Relaxed structures from a DFT study of these cases:
- solid W(C2HF2N)(CO)5 (C2HF2N has SMILES [C-]#[N+]C(F)F); molecular crystal, 2 formula units per primitive cell, hypothetical packing copied from the Cr analogue
- gaseous W(C2HF2N)(CO)5 (C2HF2N has SMILES [C-]#[N+]C(F)F); 2 formula units per primitive cell, hypothetical packing copied from the Cr analogue

They can include metastable forms, forms that only their symmetry keeps from distorting, and reference structures, such as a clean host or a free molecule. Many lattices were held, and may come from another functional.

The crystal (W(C2HF2N)(CO)5), relaxed in rev-vdW-DF2 with the lattice free:
{"group": "P-1", "cell": {"a": 6.628, "b": 8.578, "c": 9.412, "alpha": 92.43, "beta": 109.92, "gamma": 98.66}, "sites": [["C", "2i", 0.1792, 0.8734, 0.3217], ["C", "2i", 0.1835, 0.8655, 0.0112], ["C", "2i", 0.2274, 0.6629, 0.6705], ["C", "2i", 0.2358, 0.5918, 0.1841], ["C", "2i", 0.3996, 0.2266, 0.5787], ["C", "2i", 0.3998, 0.234, 0.8866], ["C", "2i", 0.4561, 0.942, 0.7379], ["F", "2i", 0.2264, 0.5934, 0.5348], ["F", "2i", 0.2964, 0.5596, 0.7779], ["H", "2i", 0.0608, 0.6781, 0.6584], ["N", "2i", 0.3755, 0.8056, 0.7113], ["O", "2i", 0.0585, 0.897, 0.3819], ["O", "2i", 0.0695, 0.8877, 0.8921], ["O", "2i", 0.1454, 0.4622, 0.1703], ["O", "2i", 0.2829, 0.2666, 0.9465], ["O", "2i", 0.2839, 0.2574, 0.4638], ["W", "2i", 0.391, 0.8229, 0.218]]}

A free molecule (7 C, 2 F, 1 H, 1 N, 5 O and 1 W atoms), relaxed in rev-vdW-DF2:
17
pbc="F F F"
H 2.608 -1.445 2.376
O -2.489 2.904 -2.139
O 1.741 2.851 -0.469
O -1.774 1.812 2.217
O -3.084 -1.383 -0.737
O 0.444 -0.33 -3.419
F 1.302 -2.963 2.64
F 2.851 -2.953 1.054
C -1.834 2.125 -1.585
C 0.868 2.089 -0.517
C -1.38 1.425 1.198
C -2.217 -0.616 -0.691
C 0.038 0.055 -2.405
C 0.477 -0.659 0.379
N 1.119 -1.503 0.92
C 2.006 -2.151 1.783
W -0.676 0.74 -0.605

A free molecule (7 C, 2 F, 1 H, 1 N, 5 O and 1 W atoms), relaxed in rev-vdW-DF2:
17
pbc="F F F"
H 2.522 -2.738 0.864
O -2.527 2.718 -2.335
O 1.681 2.91 -0.626
O -1.833 2.037 2.125
O -3.056 -1.43 -0.552
O 0.471 -0.569 -3.277
F 3.01 -1.603 2.461
F 1.376 -3.1 2.486
C -1.864 2.006 -1.704
C 0.825 2.129 -0.61
C -1.425 1.575 1.144
C -2.203 -0.645 -0.563
C 0.051 -0.094 -2.306
C 0.484 -0.519 0.546
N 1.142 -1.225 1.241
C 2.039 -2.196 1.691
W -0.691 0.744 -0.586
